Relaxed structures: In0.5625Al0.4375As/In0.5Ga0.5As on InP(110)

Each layer is strained to the substrate's lattice, and an alloy is one quasirandom cell.

A superlattice of the two layers (Al14As64Ga16In34), relaxed in r2SCAN:
128
Lattice="8.3226 0 0 0 11.77 0 0 0 33.2496" pbc="T T T"
In 4.191 0.01 0.997
In 8.285 0.011 0.982
As 6.128 4.322 1.036
As 2.178 4.477 1.033
Al 4.189 5.87 1.026
In 8.278 5.873 1.014
As 6.229 10.183 0.952
As 2.088 10.253 0.953
As 8.223 1.577 3.088
Al 6.194 2.957 3.123
In 2.148 8.796 3.119
As 4.272 1.434 3.206
In 2.134 2.968 3.178
As 4.173 7.126 3.157
As 0.001 7.333 3.167
In 6.187 8.798 3.176
Al 4.192 0.052 5.245
In 8.287 0.056 5.227
As 6.14 4.303 5.207
As 2.189 10.415 5.183
Al 4.199 5.817 5.253
In 8.284 5.816 5.263
As 6.127 10.309 5.338
As 2.18 4.428 5.356
As 4.162 1.548 7.211
As 0.002 1.688 7.287
Al 2.129 2.962 7.304
Al 6.197 2.954 7.278
As 4.281 7.24 7.287
As 8.219 7.441 7.292
In 2.141 8.799 7.252
Al 6.193 8.803 7.29
In 8.28 0.05 9.341
As 2.187 4.407 9.284
Al 4.194 5.821 9.329
As 6.226 10.197 9.297
In 4.193 0.05 9.374
As 6.126 4.295 9.367
In 8.285 5.824 9.351
As 2.085 10.313 9.371
As 4.167 7.11 11.439
As 8.218 1.596 11.452
In 2.134 2.972 11.495
Al 6.195 2.963 11.468
As 0.007 7.304 11.499
In 2.145 8.786 11.478
In 6.19 8.786 11.514
As 4.278 1.451 11.597
Al 4.195 5.81 13.539
As 2.187 10.438 13.51
Al 4.195 0.057 13.63
In 8.288 0.06 13.568
As 6.136 4.293 13.552
In 8.287 5.809 13.621
As 2.187 4.403 13.701
As 6.135 10.32 13.669
As 4.276 7.331 15.477
Al 6.199 2.899 15.599
As 8.221 7.498 15.614
In 2.141 8.853 15.581
Al 6.187 8.856 15.641
As 4.17 1.454 15.687
As 0.002 1.642 15.656
Al 2.134 2.912 15.651
As 6.236 4.28 17.618
As 2.083 4.356 17.619
In 4.195 5.892 17.682
In 8.284 5.896 17.672
As 6.13 10.223 17.709
As 2.183 10.367 17.705
Ga 4.192 11.751 17.708
In 8.284 11.764 17.711
As 4.169 1.27 19.812
In 2.12 2.899 19.794
In 6.209 2.894 19.846
As 8.216 7.469 19.763
Ga 6.206 8.88 19.808
As 0.001 1.376 19.935
As 4.263 7.365 19.872
In 2.108 8.881 19.857
As 2.19 4.548 21.829
Ga 4.199 5.958 21.894
In 8.288 5.952 21.887
As 6.239 10.296 21.861
Ga 4.192 11.715 21.896
Ga 8.283 11.733 21.922
As 6.134 4.435 21.978
As 2.076 10.411 21.992
As 8.214 1.486 23.84
As 4.164 7.468 23.845
As 4.26 1.371 23.92
In 2.114 2.907 23.871
Ga 6.197 2.896 23.903
As 0.005 7.584 23.927
Ga 2.119 8.894 23.915
Ga 6.212 8.879 23.898
As 6.237 4.295 25.918
As 2.187 10.306 25.912
Ga 4.198 11.706 25.947
As 2.075 4.416 25.996
In 4.196 5.934 25.998
In 8.278 5.936 25.958
As 6.138 10.203 25.994
In 8.29 11.723 25.977
As 4.164 1.241 28.045
In 2.125 2.885 28.107
In 6.207 2.878 28.135
As 8.211 7.492 28.054
In 2.113 8.885 28.123
Ga 6.201 8.882 28.1
As 0.007 1.351 28.198
As 4.269 7.371 28.216
As 2.189 4.569 30.109
Ga 4.191 11.704 30.138
Ga 4.204 5.96 30.237
In 8.29 5.954 30.153
As 6.235 10.284 30.152
Ga 8.285 11.726 30.206
As 6.144 4.444 30.259
As 2.082 10.384 30.288
As 4.255 1.464 32.068
As 8.214 1.53 32.099
In 2.106 2.957 32.154
Ga 6.196 2.951 32.207
As 0.003 7.528 32.225
Ga 2.118 8.838 32.214
Ga 6.217 8.823 32.166
As 4.172 7.379 32.268
